Relaxed structures from a DFT study of these cases:
- a 2-atom Ag cluster on bare Si(100), with buckled dimers (p(2×2))
- a single Ag adatom on bare Si(100), with buckled dimers (p(2×2))
- a 3-atom Ag cluster on bare Si(100), with buckled dimers (p(2×2))
- a 4-atom Ag cluster on bare Si(100), with buckled dimers (p(2×2))
- a 5-atom Ag cluster on bare Si(100), with buckled dimers (p(2×2))
- a 6-atom Ag cluster on bare Si(100), with buckled dimers (p(2×2))

They can include metastable forms and reference structures, such as a clean host or a free molecule. Learned potentials proposed many of the starting structures, and made any amorphous part.

A slab (Ag5H16Si56, net moment 1 μB), relaxed in r2SCAN+rVV10 with the first 32 atoms held:
77
Lattice="10.8715 0 0 0 10.8715 0 0 0 27.7" pbc="T T F"
H 0.814 0.798 2.007
H 6.227 0.815 2
H 1.92 1.904 2.007
H 7.338 1.927 2
H 3.515 3.532 2.007
H 8.969 3.509 2
H 4.622 4.638 2.007
H 10.08 4.621 2
H 6.25 6.233 2.007
H 0.791 6.251 2
H 7.356 7.34 2.007
H 1.903 7.362 2
H 3.533 8.945 2
H 8.951 8.968 2.007
H 4.644 10.056 2
H 10.057 10.074 2.007
Si 0 0 2.928
Si 5.436 0 2.928
Si 2.718 2.718 2.928
Si 8.154 2.718 2.928
Si 0 5.436 2.928
Si 5.436 5.436 2.928
Si 2.718 8.154 2.928
Si 8.154 8.154 2.928
Si 4.077 1.359 4.287
Si 9.513 1.359 4.287
Si 1.359 4.077 4.287
Si 6.795 4.077 4.287
Si 4.077 6.795 4.287
Si 9.513 6.795 4.287
Si 1.359 9.513 4.287
Si 6.795 9.513 4.287
Si 8.144 0.014 5.65
Si 5.466 2.691 5.646
Si 10.836 2.754 5.637
Si 8.171 5.411 5.641
Si 2.691 5.469 5.645
Si 0.039 8.121 5.646
Si 5.401 8.181 5.639
Si 2.734 10.855 5.641
Si 1.334 1.362 6.902
Si 4.074 4.088 6.904
Si 6.781 6.794 6.904
Si 9.539 9.499 6.919
Si 6.805 1.352 7.088
Si 9.526 4.101 7.09
Si 1.366 6.793 7.118
Si 4.056 9.505 7.081
Si 2.701 2.735 8.194
Si 5.439 5.418 8.238
Si 8.191 8.107 8.198
Si 0.016 10.86 8.244
Si 8.184 2.726 8.467
Si 0 5.457 8.537
Si 2.708 8.167 8.538
Si 5.426 10.842 8.457
Si 3.957 1.422 9.632
Si 6.882 9.368 9.628
Si 9.653 1.324 9.706
Si 6.785 4.196 9.701
Si 1.374 3.924 9.778
Si 4.221 6.777 9.8
Si 9.382 6.86 9.792
Si 1.288 9.636 9.817
Si 3.428 4.722 10.564
Si 5.111 3.058 10.933
Si 10.261 8.755 10.922
Si 8.544 10.486 10.912
Si 2.293 0.51 11.102
Si 5.999 7.681 11.111
Si 0.355 2.303 11.199
Si 7.794 5.751 11.172
Ag 3.943 9.333 11.827
Ag 7.192 1.671 11.949
Ag 9.362 3.895 12.025
Ag 4.476 1.087 12.422
Ag 6.565 9.873 12.417

A slab (Ag5H16Si56, net moment 1 μB), relaxed in r2SCAN+rVV10 with the first 32 atoms held:
77
Lattice="10.8715 0 0 0 10.8715 0 0 0 27.7" pbc="T T F"
H 0.814 0.798 2.007
H 6.227 0.815 2
H 1.92 1.904 2.007
H 7.338 1.927 2
H 3.515 3.532 2.007
H 8.969 3.509 2
H 4.622 4.638 2.007
H 10.08 4.621 2
H 6.25 6.233 2.007
H 0.791 6.251 2
H 7.356 7.34 2.007
H 1.903 7.362 2
H 3.533 8.945 2
H 8.951 8.968 2.007
H 4.644 10.056 2
H 10.057 10.074 2.007
Si 0 0 2.928
Si 5.436 0 2.928
Si 2.718 2.718 2.928
Si 8.154 2.718 2.928
Si 0 5.436 2.928
Si 5.436 5.436 2.928
Si 2.718 8.154 2.928
Si 8.154 8.154 2.928
Si 4.077 1.359 4.287
Si 9.513 1.359 4.287
Si 1.359 4.077 4.287
Si 6.795 4.077 4.287
Si 4.077 6.795 4.287
Si 9.513 6.795 4.287
Si 1.359 9.513 4.287
Si 6.795 9.513 4.287
Si 8.142 0.016 5.648
Si 5.464 2.694 5.645
Si 10.844 2.752 5.636
Si 8.179 5.415 5.637
Si 2.684 5.46 5.649
Si 5.407 8.183 5.634
Si 2.742 10.851 5.637
Si 0.029 8.115 5.652
Si 1.362 1.377 6.897
Si 4.07 4.08 6.912
Si 6.804 6.809 6.896
Si 9.522 9.496 6.926
Si 6.815 1.369 7.083
Si 9.532 4.101 7.083
Si 1.338 6.767 7.122
Si 4.054 9.494 7.074
Si 2.725 2.722 8.236
Si 5.423 5.462 8.2
Si 8.165 8.141 8.245
Si 0.045 10.848 8.207
Si 5.433 10.858 8.425
Si 8.194 2.755 8.471
Si 2.692 8.127 8.502
Si 10.853 5.42 8.58
Si 9.689 1.327 9.656
Si 3.975 1.364 9.656
Si 6.764 4.24 9.661
Si 6.798 9.389 9.663
Si 1.394 3.902 9.837
Si 4.213 6.779 9.752
Si 9.339 6.826 9.848
Si 1.341 9.639 9.757
Si 3.453 4.718 10.569
Si 10.189 8.852 10.656
Si 8.508 10.507 10.85
Si 5.104 3.041 10.885
Si 2.443 0.348 11.131
Si 0.641 2.071 11.142
Si 5.801 7.845 11.147
Si 7.525 6.03 11.154
Ag 6.601 1.119 11.995
Ag 4.264 9.679 11.991
Ag 9.357 1.703 12.275
Ag 7.17 3.883 12.316
Ag 7.735 2.211 14.316

A slab (Ag5H16Si56, net moment 1 μB), relaxed in PBEsol with the first 32 atoms held:
77
Lattice="10.8715 0 0 0 10.8715 0 0 0 27.7" pbc="T T F"
H 0.814 0.798 2.007
H 6.227 0.815 2
H 1.92 1.904 2.007
H 7.338 1.927 2
H 3.515 3.532 2.007
H 8.969 3.509 2
H 4.622 4.638 2.007
H 10.08 4.621 2
H 6.25 6.233 2.007
H 0.791 6.251 2
H 7.356 7.34 2.007
H 1.903 7.362 2
H 3.533 8.945 2
H 8.951 8.968 2.007
H 4.644 10.056 2
H 10.057 10.074 2.007
Si 0 0 2.928
Si 5.436 0 2.928
Si 2.718 2.718 2.928
Si 8.154 2.718 2.928
Si 0 5.436 2.928
Si 5.436 5.436 2.928
Si 2.718 8.154 2.928
Si 8.154 8.154 2.928
Si 4.077 1.359 4.287
Si 9.513 1.359 4.287
Si 1.359 4.077 4.287
Si 6.795 4.077 4.287
Si 4.077 6.795 4.287
Si 9.513 6.795 4.287
Si 1.359 9.513 4.287
Si 6.795 9.513 4.287
Si 8.145 0.013 5.65
Si 5.463 2.694 5.645
Si 10.836 2.752 5.632
Si 8.172 5.411 5.635
Si 2.689 5.472 5.643
Si 0.041 8.121 5.644
Si 5.401 8.182 5.632
Si 2.734 10.853 5.635
Si 1.334 1.355 6.894
Si 4.07 4.091 6.903
Si 6.772 6.786 6.894
Si 9.541 9.497 6.92
Si 6.803 1.355 7.081
Si 9.53 4.105 7.075
Si 1.368 6.798 7.115
Si 4.057 9.505 7.067
Si 2.684 2.742 8.181
Si 5.424 5.428 8.241
Si 8.187 8.101 8.185
Si 0.014 10.855 8.25
Si 8.184 2.739 8.444
Si 5.416 10.845 8.441
Si 0.008 5.45 8.523
Si 2.723 8.167 8.53
Si 3.948 1.424 9.611
Si 6.86 9.362 9.603
Si 9.653 1.353 9.685
Si 6.791 4.201 9.683
Si 1.374 3.92 9.764
Si 4.229 6.794 9.808
Si 9.365 6.824 9.77
Si 1.345 9.661 9.818
Si 3.449 4.71 10.516
Si 10.179 8.848 10.644
Si 5.123 3.05 10.899
Si 8.507 10.526 10.866
Si 2.294 0.553 11.117
Si 6.008 7.696 11.116
Si 0.335 2.32 11.192
Si 7.78 5.743 11.177
Ag 3.928 9.344 11.686
Ag 7.188 1.699 11.894
Ag 9.313 3.857 11.969
Ag 4.502 1.071 12.345
Ag 6.534 9.904 12.335

A slab (Ag5H16Si56, net moment 1 μB), relaxed in rev-vdW-DF2 with the first 32 atoms held:
77
Lattice="10.8715 0 0 0 10.8715 0 0 0 27.7" pbc="T T F"
H 0.814 0.798 2.007
H 6.227 0.815 2
H 1.92 1.904 2.007
H 7.338 1.927 2
H 3.515 3.532 2.007
H 8.969 3.509 2
H 4.622 4.638 2.007
H 10.08 4.621 2
H 6.25 6.233 2.007
H 0.791 6.251 2
H 7.356 7.34 2.007
H 1.903 7.362 2
H 3.533 8.945 2
H 8.951 8.968 2.007
H 4.644 10.056 2
H 10.057 10.074 2.007
Si 0 0 2.928
Si 5.436 0 2.928
Si 2.718 2.718 2.928
Si 8.154 2.718 2.928
Si 0 5.436 2.928
Si 5.436 5.436 2.928
Si 2.718 8.154 2.928
Si 8.154 8.154 2.928
Si 4.077 1.359 4.287
Si 9.513 1.359 4.287
Si 1.359 4.077 4.287
Si 6.795 4.077 4.287
Si 4.077 6.795 4.287
Si 9.513 6.795 4.287
Si 1.359 9.513 4.287
Si 6.795 9.513 4.287
Si 10.837 2.753 5.646
Si 5.401 8.181 5.647
Si 8.149 0.008 5.663
Si 5.466 2.691 5.659
Si 8.171 5.412 5.65
Si 2.693 5.466 5.656
Si 0.04 8.12 5.658
Si 2.733 10.854 5.651
Si 1.33 1.357 6.922
Si 4.075 4.087 6.929
Si 6.782 6.795 6.922
Si 9.543 9.494 6.95
Si 6.808 1.348 7.105
Si 9.528 4.102 7.104
Si 1.369 6.791 7.135
Si 4.055 9.502 7.096
Si 2.698 2.729 8.222
Si 8.194 8.1 8.234
Si 5.441 5.421 8.27
Si 0.022 10.854 8.287
Si 8.19 2.723 8.488
Si 5.428 10.835 8.481
Si 0.004 5.454 8.562
Si 2.71 8.165 8.564
Si 9.656 1.331 9.746
Si 3.962 1.41 9.664
Si 6.796 4.192 9.731
Si 6.874 9.365 9.666
Si 1.372 3.919 9.811
Si 4.224 6.784 9.84
Si 9.392 6.851 9.831
Si 1.299 9.624 9.864
Si 3.428 4.723 10.617
Si 8.544 10.478 10.94
Si 5.12 3.043 10.96
Si 10.267 8.744 10.979
Si 2.31 0.505 11.154
Si 7.809 5.732 11.221
Si 6.007 7.685 11.166
Si 0.353 2.307 11.251
Ag 3.956 9.332 11.915
Ag 7.216 1.674 12.023
Ag 9.368 3.889 12.131
Ag 4.481 1.108 12.52
Ag 6.601 9.862 12.523

A slab (Ag5H16Si56), relaxed in PBEsol with the first 32 atoms held:
77
Lattice="10.8715 0 0 0 10.8715 0 0 0 27.7" pbc="T T F"
H 0.814 0.798 2.007
H 6.227 0.815 2
H 1.92 1.904 2.007
H 7.338 1.927 2
H 3.515 3.532 2.007
H 8.969 3.509 2
H 4.622 4.638 2.007
H 10.08 4.621 2
H 6.25 6.233 2.007
H 0.791 6.251 2
H 7.356 7.34 2.007
H 1.903 7.362 2
H 3.533 8.945 2
H 8.951 8.968 2.007
H 4.644 10.056 2
H 10.057 10.074 2.007
Si 0 0 2.928
Si 5.436 0 2.928
Si 2.718 2.718 2.928
Si 8.154 2.718 2.928
Si 0 5.436 2.928
Si 5.436 5.436 2.928
Si 2.718 8.154 2.928
Si 8.154 8.154 2.928
Si 4.077 1.359 4.287
Si 9.513 1.359 4.287
Si 1.359 4.077 4.287
Si 6.795 4.077 4.287
Si 4.077 6.795 4.287
Si 9.513 6.795 4.287
Si 1.359 9.513 4.287
Si 6.795 9.513 4.287
Si 8.138 0.021 5.646
Si 5.462 2.697 5.644
Si 10.843 2.752 5.634
Si 8.18 5.415 5.634
Si 2.681 5.462 5.647
Si 0.029 8.115 5.649
Si 5.408 8.184 5.632
Si 2.741 10.85 5.632
Si 1.366 1.378 6.892
Si 4.067 4.083 6.91
Si 6.806 6.808 6.892
Si 9.52 9.499 6.918
Si 6.814 1.374 7.08
Si 9.534 4.105 7.074
Si 1.332 6.765 7.118
Si 4.05 9.492 7.067
Si 2.716 2.733 8.234
Si 5.416 5.47 8.194
Si 8.169 8.148 8.242
Si 0.037 10.851 8.2
Si 5.425 10.863 8.407
Si 8.194 2.766 8.459
Si 2.689 8.123 8.487
Si 10.851 5.417 8.573
Si 9.694 1.348 9.643
Si 3.977 1.371 9.64
Si 6.773 4.259 9.647
Si 6.795 9.406 9.642
Si 4.212 6.788 9.741
Si 1.352 9.643 9.742
Si 1.384 3.894 9.832
Si 9.326 6.811 9.842
Si 3.474 4.698 10.501
Si 10.139 8.896 10.506
Si 8.473 10.553 10.845
Si 5.127 3.032 10.87
Si 2.449 0.355 11.119
Si 0.641 2.057 11.135
Si 7.492 6.055 11.147
Si 5.792 7.872 11.127
Ag 4.287 9.718 11.935
Ag 6.607 1.156 11.982
Ag 9.359 1.707 12.251
Ag 7.164 3.903 12.282
Ag 7.751 2.256 14.28

A slab (Ag5H16Si56), relaxed in rev-vdW-DF2 with the first 32 atoms held:
77
Lattice="10.8715 0 0 0 10.8715 0 0 0 27.7" pbc="T T F"
H 0.814 0.798 2.007
H 6.227 0.815 2
H 1.92 1.904 2.007
H 7.338 1.927 2
H 3.515 3.532 2.007
H 8.969 3.509 2
H 4.622 4.638 2.007
H 10.08 4.621 2
H 6.25 6.233 2.007
H 0.791 6.251 2
H 7.356 7.34 2.007
H 1.903 7.362 2
H 3.533 8.945 2
H 8.951 8.968 2.007
H 4.644 10.056 2
H 10.057 10.074 2.007
Si 0 0 2.928
Si 5.436 0 2.928
Si 2.718 2.718 2.928
Si 8.154 2.718 2.928
Si 0 5.436 2.928
Si 5.436 5.436 2.928
Si 2.718 8.154 2.928
Si 8.154 8.154 2.928
Si 4.077 1.359 4.287
Si 9.513 1.359 4.287
Si 1.359 4.077 4.287
Si 6.795 4.077 4.287
Si 4.077 6.795 4.287
Si 9.513 6.795 4.287
Si 1.359 9.513 4.287
Si 6.795 9.513 4.287
Si 10.843 2.752 5.647
Si 8.181 5.414 5.648
Si 5.409 8.184 5.646
Si 2.741 10.851 5.647
Si 8.137 0.021 5.659
Si 5.461 2.697 5.658
Si 2.683 5.46 5.659
Si 0.027 8.117 5.66
Si 1.363 1.378 6.916
Si 4.065 4.08 6.936
Si 6.805 6.806 6.916
Si 9.518 9.498 6.94
Si 6.814 1.375 7.106
Si 9.53 4.101 7.104
Si 1.335 6.768 7.136
Si 4.056 9.498 7.093
Si 5.424 5.459 8.228
Si 0.026 10.859 8.231
Si 2.718 2.725 8.272
Si 8.165 8.149 8.277
Si 8.191 2.762 8.508
Si 2.691 8.125 8.52
Si 5.431 10.867 8.455
Si 10.856 5.421 8.605
Si 9.686 1.339 9.708
Si 3.98 1.377 9.701
Si 6.766 4.251 9.711
Si 6.806 9.408 9.699
Si 4.212 6.783 9.781
Si 1.351 9.647 9.782
Si 1.389 3.904 9.883
Si 9.335 6.811 9.891
Si 3.46 4.718 10.627
Si 10.151 8.889 10.61
Si 8.474 10.562 10.939
Si 5.132 3.038 10.959
Si 2.441 0.354 11.183
Si 0.616 2.072 11.193
Si 7.506 6.035 11.208
Si 5.792 7.866 11.184
Ag 6.617 1.177 12.14
Ag 4.242 9.672 12.091
Ag 9.39 1.763 12.462
Ag 7.228 3.941 12.495
Ag 7.715 2.22 14.524

A slab (Ag6H16Si56), relaxed in r2SCAN+rVV10 with the first 32 atoms held:
78
Lattice="10.8715 0 0 0 10.8715 0 0 0 27.7" pbc="T T F"
H 0.814 0.798 2.007
H 6.227 0.815 2
H 1.92 1.904 2.007
H 7.338 1.927 2
H 3.515 3.532 2.007
H 8.969 3.509 2
H 4.622 4.638 2.007
H 10.08 4.621 2
H 6.25 6.233 2.007
H 0.791 6.251 2
H 7.356 7.34 2.007
H 1.903 7.362 2
H 3.533 8.945 2
H 8.951 8.968 2.007
H 4.644 10.056 2
H 10.057 10.074 2.007
Si 0 0 2.928
Si 5.436 0 2.928
Si 2.718 2.718 2.928
Si 8.154 2.718 2.928
Si 0 5.436 2.928
Si 5.436 5.436 2.928
Si 2.718 8.154 2.928
Si 8.154 8.154 2.928
Si 4.077 1.359 4.287
Si 9.513 1.359 4.287
Si 1.359 4.077 4.287
Si 6.795 4.077 4.287
Si 4.077 6.795 4.287
Si 9.513 6.795 4.287
Si 1.359 9.513 4.287
Si 6.795 9.513 4.287
Si 8.137 0.029 5.628
Si 5.469 2.696 5.628
Si 2.689 5.459 5.633
Si 0.028 8.121 5.633
Si 10.86 2.733 5.66
Si 8.165 5.429 5.661
Si 5.396 8.185 5.656
Si 2.744 10.836 5.656
Si 1.374 1.338 6.941
Si 4.083 4.08 6.882
Si 6.771 6.814 6.941
Si 9.52 9.515 6.882
Si 6.803 1.363 7.055
Si 9.528 4.096 7.088
Si 1.361 6.793 7.073
Si 4.05 9.49 7.131
Si 2.765 2.706 8.216
Si 5.377 5.464 8.239
Si 8.142 8.201 8.216
Si 0.029 10.812 8.24
Si 8.158 2.722 8.448
Si 5.448 0.012 8.461
Si 0.025 5.461 8.494
Si 2.672 8.108 8.555
Si 9.562 1.234 9.639
Si 6.669 4.126 9.639
Si 4.128 1.49 9.74
Si 1.558 4.063 9.673
Si 9.499 6.994 9.673
Si 6.926 9.563 9.741
Si 4.021 6.603 9.836
Si 1.166 9.455 9.837
Si 2.138 0.58 10.526
Si 6.016 7.575 10.53
Si 0.554 2.215 10.775
Si 7.651 5.99 10.773
Si 5.098 3.168 11.132
Si 8.604 10.534 11.133
Si 3.2 4.857 11.261
Si 10.292 8.634 11.262
Ag 6.839 1.407 11.99
Ag 9.529 2.02 12.377
Ag 7.468 4.094 12.376
Ag 0.983 4.216 12.361
Ag 9.651 6.412 12.363
Ag 9.674 4.228 13.955

A slab (Ag6H16Si56), relaxed in r2SCAN+rVV10 with the first 32 atoms held:
78
Lattice="10.8715 0 0 0 10.8715 0 0 0 27.7" pbc="T T F"
H 0.814 0.798 2.007
H 6.227 0.815 2
H 1.92 1.904 2.007
H 7.338 1.927 2
H 3.515 3.532 2.007
H 8.969 3.509 2
H 4.622 4.638 2.007
H 10.08 4.621 2
H 6.25 6.233 2.007
H 0.791 6.251 2
H 7.356 7.34 2.007
H 1.903 7.362 2
H 3.533 8.945 2
H 8.951 8.968 2.007
H 4.644 10.056 2
H 10.057 10.074 2.007
Si 0 0 2.928
Si 5.436 0 2.928
Si 2.718 2.718 2.928
Si 8.154 2.718 2.928
Si 0 5.436 2.928
Si 5.436 5.436 2.928
Si 2.718 8.154 2.928
Si 8.154 8.154 2.928
Si 4.077 1.359 4.287
Si 9.513 1.359 4.287
Si 1.359 4.077 4.287
Si 6.795 4.077 4.287
Si 4.077 6.795 4.287
Si 9.513 6.795 4.287
Si 1.359 9.513 4.287
Si 6.795 9.513 4.287
Si 10.845 2.744 5.636
Si 8.177 5.407 5.634
Si 2.685 5.468 5.647
Si 0.038 8.117 5.647
Si 5.409 8.186 5.634
Si 2.741 10.849 5.636
Si 8.142 0.008 5.655
Si 5.454 2.705 5.654
Si 1.357 1.361 6.9
Si 4.06 4.098 6.926
Si 6.794 6.797 6.887
Si 9.535 9.487 6.927
Si 6.797 1.357 7.084
Si 9.52 4.083 7.079
Si 1.362 6.793 7.124
Si 4.068 9.509 7.079
Si 2.689 2.736 8.221
Si 5.401 5.502 8.216
Si 8.192 8.086 8.217
Si 0.032 10.851 8.222
Si 8.169 2.723 8.468
Si 10.87 5.415 8.525
Si 2.723 8.173 8.526
Si 5.422 10.866 8.468
Si 6.729 4.223 9.627
Si 6.863 9.365 9.626
Si 9.658 1.306 9.684
Si 3.934 1.41 9.684
Si 1.391 3.938 9.777
Si 4.179 6.769 9.796
Si 9.415 6.819 9.796
Si 1.329 9.648 9.778
Si 4.929 3.237 10.808
Si 8.664 10.348 10.804
Si 3.233 4.906 10.875
Si 10.361 8.68 10.878
Si 7.687 5.831 11.115
Si 5.909 7.756 11.116
Si 2.324 0.466 11.151
Si 0.399 2.246 11.151
Ag 9.54 3.891 12.032
Ag 4.06 9.701 12.035
Ag 5.385 1.361 12.407
Ag 8.232 1.354 12.407
Ag 6.824 3.79 12.448
Ag 6.778 9.797 12.45

A slab (Ag6H16Si56), relaxed in r2SCAN+rVV10 with the first 32 atoms held:
78
Lattice="10.8715 0 0 0 10.8715 0 0 0 27.7" pbc="T T F"
H 0.814 0.798 2.007
H 6.227 0.815 2
H 1.92 1.904 2.007
H 7.338 1.927 2
H 3.515 3.532 2.007
H 8.969 3.509 2
H 4.622 4.638 2.007
H 10.08 4.621 2
H 6.25 6.233 2.007
H 0.791 6.251 2
H 7.356 7.34 2.007
H 1.903 7.362 2
H 3.533 8.945 2
H 8.951 8.968 2.007
H 4.644 10.056 2
H 10.057 10.074 2.007
Si 0 0 2.928
Si 5.436 0 2.928
Si 2.718 2.718 2.928
Si 8.154 2.718 2.928
Si 0 5.436 2.928
Si 5.436 5.436 2.928
Si 2.718 8.154 2.928
Si 8.154 8.154 2.928
Si 4.077 1.359 4.287
Si 9.513 1.359 4.287
Si 1.359 4.077 4.287
Si 6.795 4.077 4.287
Si 4.077 6.795 4.287
Si 9.513 6.795 4.287
Si 1.359 9.513 4.287
Si 6.795 9.513 4.287
Si 8.129 0.026 5.637
Si 5.465 2.69 5.636
Si 10.829 2.753 5.649
Si 8.183 5.399 5.649
Si 2.699 5.459 5.631
Si 0.027 8.132 5.631
Si 5.425 8.169 5.654
Si 2.726 10.867 5.655
Si 1.331 1.383 6.933
Si 4.083 4.079 6.897
Si 6.813 6.772 6.932
Si 9.52 9.517 6.897
Si 6.809 1.371 7.081
Si 9.486 4.056 7.128
Si 1.354 6.788 7.06
Si 4.093 9.534 7.073
Si 10.807 0.049 8.239
Si 2.687 2.772 8.217
Si 5.48 5.374 8.237
Si 8.204 8.127 8.215
Si 2.721 8.16 8.423
Si 5.459 0.027 8.475
Si 10.869 5.436 8.48
Si 8.123 2.69 8.572
Si 4.125 6.676 9.615
Si 1.238 9.565 9.616
Si 4.053 1.552 9.659
Si 9.5 6.89 9.75
Si 6.986 9.493 9.658
Si 9.516 1.206 9.845
Si 1.45 4.068 9.752
Si 6.636 4.083 9.843
Si 2.219 0.545 10.753
Si 0.534 2.193 10.82
Si 7.624 5.974 10.816
Si 5.977 7.659 10.751
Si 3.151 5.071 11.079
Si 10.504 8.591 11.078
Si 4.868 3.229 11.211
Si 8.663 10.308 11.211
Ag 1.329 6.771 11.95
Ag 4.24 1.047 12.315
Ag 4.02 7.305 12.284
Ag 1.874 9.46 12.287
Ag 6.485 9.679 12.313
Ag 4.178 9.607 13.69

A slab (Ag6H16Si56), relaxed in PBEsol with the first 32 atoms held:
78
Lattice="10.8715 0 0 0 10.8715 0 0 0 27.7" pbc="T T F"
H 0.814 0.798 2.007
H 6.227 0.815 2
H 1.92 1.904 2.007
H 7.338 1.927 2
H 3.515 3.532 2.007
H 8.969 3.509 2
H 4.622 4.638 2.007
H 10.08 4.621 2
H 6.25 6.233 2.007
H 0.791 6.251 2
H 7.356 7.34 2.007
H 1.903 7.362 2
H 3.533 8.945 2
H 8.951 8.968 2.007
H 4.644 10.056 2
H 10.057 10.074 2.007
Si 0 0 2.928
Si 5.436 0 2.928
Si 2.718 2.718 2.928
Si 8.154 2.718 2.928
Si 0 5.436 2.928
Si 5.436 5.436 2.928
Si 2.718 8.154 2.928
Si 8.154 8.154 2.928
Si 4.077 1.359 4.287
Si 9.513 1.359 4.287
Si 1.359 4.077 4.287
Si 6.795 4.077 4.287
Si 4.077 6.795 4.287
Si 9.513 6.795 4.287
Si 1.359 9.513 4.287
Si 6.795 9.513 4.287
Si 10.845 2.74 5.627
Si 8.177 5.403 5.62
Si 5.409 8.189 5.621
Si 2.74 10.853 5.627
Si 8.145 0.003 5.655
Si 5.453 2.704 5.654
Si 2.688 5.463 5.651
Si 0.035 8.119 5.652
Si 1.354 1.358 6.896
Si 4.06 4.09 6.937
Si 6.791 6.792 6.863
Si 9.53 9.485 6.943
Si 6.796 1.351 7.077
Si 9.51 4.072 7.052
Si 1.359 6.788 7.12
Si 4.071 9.514 7.052
Si 2.691 2.725 8.234
Si 5.405 5.504 8.21
Si 8.181 8.07 8.213
Si 0.027 10.854 8.235
Si 8.171 2.723 8.451
Si 10.848 5.399 8.491
Si 2.735 8.18 8.49
Si 5.414 10.856 8.452
Si 6.746 4.226 9.608
Si 6.827 9.339 9.608
Si 9.662 1.332 9.684
Si 3.924 1.375 9.687
Si 1.295 3.888 9.765
Si 9.364 6.735 9.781
Si 4.217 6.838 9.777
Si 1.412 9.686 9.765
Si 3.312 4.804 10.433
Si 10.275 8.762 10.451
Si 8.642 10.352 10.735
Si 4.945 3.214 10.76
Si 2.341 0.479 11.206
Si 0.379 2.215 11.207
Si 7.647 5.802 11.152
Si 5.934 7.759 11.157
Ag 9.496 3.858 11.988
Ag 4.099 9.713 11.992
Ag 5.386 1.346 12.349
Ag 8.226 1.344 12.337
Ag 6.81 3.733 12.391
Ag 6.79 9.83 12.381

A slab (Ag6H16Si56), relaxed in rev-vdW-DF2 with the first 32 atoms held:
78
Lattice="10.8715 0 0 0 10.8715 0 0 0 27.7" pbc="T T F"
H 0.814 0.798 2.007
H 6.227 0.815 2
H 1.92 1.904 2.007
H 7.338 1.927 2
H 3.515 3.532 2.007
H 8.969 3.509 2
H 4.622 4.638 2.007
H 10.08 4.621 2
H 6.25 6.233 2.007
H 0.791 6.251 2
H 7.356 7.34 2.007
H 1.903 7.362 2
H 3.533 8.945 2
H 8.951 8.968 2.007
H 4.644 10.056 2
H 10.057 10.074 2.007
Si 0 0 2.928
Si 5.436 0 2.928
Si 2.718 2.718 2.928
Si 8.154 2.718 2.928
Si 0 5.436 2.928
Si 5.436 5.436 2.928
Si 2.718 8.154 2.928
Si 8.154 8.154 2.928
Si 4.077 1.359 4.287
Si 9.513 1.359 4.287
Si 1.359 4.077 4.287
Si 6.795 4.077 4.287
Si 4.077 6.795 4.287
Si 9.513 6.795 4.287
Si 1.359 9.513 4.287
Si 6.795 9.513 4.287
Si 10.845 2.744 5.646
Si 8.177 5.407 5.644
Si 5.409 8.186 5.644
Si 2.741 10.849 5.646
Si 8.141 0.008 5.665
Si 5.452 2.707 5.665
Si 2.686 5.467 5.657
Si 0.037 8.118 5.657
Si 1.358 1.361 6.92
Si 4.06 4.101 6.95
Si 6.793 6.796 6.907
Si 9.533 9.487 6.949
Si 6.797 1.358 7.099
Si 9.519 4.083 7.096
Si 1.361 6.793 7.138
Si 4.068 9.51 7.096
Si 8.188 8.088 8.249
Si 2.691 2.736 8.253
Si 5.401 5.502 8.25
Si 0.027 10.855 8.252
Si 8.167 2.723 8.493
Si 10.868 5.417 8.549
Si 2.722 8.172 8.549
Si 5.421 10.869 8.492
Si 9.654 1.315 9.722
Si 3.936 1.405 9.724
Si 6.738 4.223 9.665
Si 6.85 9.368 9.663
Si 1.388 3.944 9.813
Si 4.173 6.774 9.836
Si 9.417 6.815 9.834
Si 1.331 9.646 9.81
Si 4.93 3.244 10.846
Si 8.662 10.346 10.838
Si 3.224 4.913 10.931
Si 10.366 8.677 10.927
Si 2.327 0.459 11.199
Si 0.395 2.253 11.196
Si 7.688 5.826 11.166
Si 5.905 7.764 11.165
Ag 9.548 3.892 12.124
Ag 4.05 9.693 12.124
Ag 8.239 1.344 12.485
Ag 5.368 1.372 12.482
Ag 6.81 3.801 12.538
Ag 6.787 9.785 12.54

A slab (Ag6H16Si56), relaxed in PBEsol with the first 32 atoms held:
78
Lattice="10.8715 0 0 0 10.8715 0 0 0 27.7" pbc="T T F"
H 0.814 0.798 2.007
H 6.227 0.815 2
H 1.92 1.904 2.007
H 7.338 1.927 2
H 3.515 3.532 2.007
H 8.969 3.509 2
H 4.622 4.638 2.007
H 10.08 4.621 2
H 6.25 6.233 2.007
H 0.791 6.251 2
H 7.356 7.34 2.007
H 1.903 7.362 2
H 3.533 8.945 2
H 8.951 8.968 2.007
H 4.644 10.056 2
H 10.057 10.074 2.007
Si 0 0 2.928
Si 5.436 0 2.928
Si 2.718 2.718 2.928
Si 8.154 2.718 2.928
Si 0 5.436 2.928
Si 5.436 5.436 2.928
Si 2.718 8.154 2.928
Si 8.154 8.154 2.928
Si 4.077 1.359 4.287
Si 9.513 1.359 4.287
Si 1.359 4.077 4.287
Si 6.795 4.077 4.287
Si 4.077 6.795 4.287
Si 9.513 6.795 4.287
Si 1.359 9.513 4.287
Si 6.795 9.513 4.287
Si 8.127 0.023 5.625
Si 5.465 2.686 5.625
Si 2.702 5.462 5.62
Si 0.032 8.131 5.621
Si 10.831 2.749 5.654
Si 8.182 5.398 5.654
Si 5.426 8.168 5.655
Si 2.725 10.869 5.657
Si 4.083 4.076 6.879
Si 6.811 6.771 6.944
Si 9.519 9.515 6.88
Si 1.332 1.381 6.95
Si 1.363 6.792 7.038
Si 6.804 1.362 7.058
Si 9.483 4.05 7.129
Si 4.093 9.534 7.071
Si 10.8 0.037 8.243
Si 2.696 2.777 8.222
Si 5.472 5.365 8.239
Si 8.21 8.132 8.217
Si 0.013 5.444 8.446
Si 2.717 8.152 8.412
Si 5.466 0.031 8.462
Si 8.107 2.667 8.55
Si 4.092 1.578 9.648
Si 4.11 6.664 9.606
Si 1.228 9.542 9.608
Si 7.006 9.519 9.647
Si 1.491 4.146 9.749
Si 9.587 6.926 9.741
Si 9.436 1.149 9.848
Si 6.59 3.999 9.841
Si 0.59 2.117 10.426
Si 7.56 6.024 10.412
Si 2.232 0.542 10.685
Si 5.977 7.664 10.692
Si 3.178 5.112 11.138
Si 10.546 8.608 11.137
Si 4.839 3.203 11.278
Si 8.632 10.266 11.275
Ag 1.394 6.829 11.896
Ag 4.177 0.96 12.279
Ag 4.073 7.429 12.264
Ag 1.991 9.512 12.258
Ag 6.391 9.616 12.282
Ag 4.194 9.637 13.821
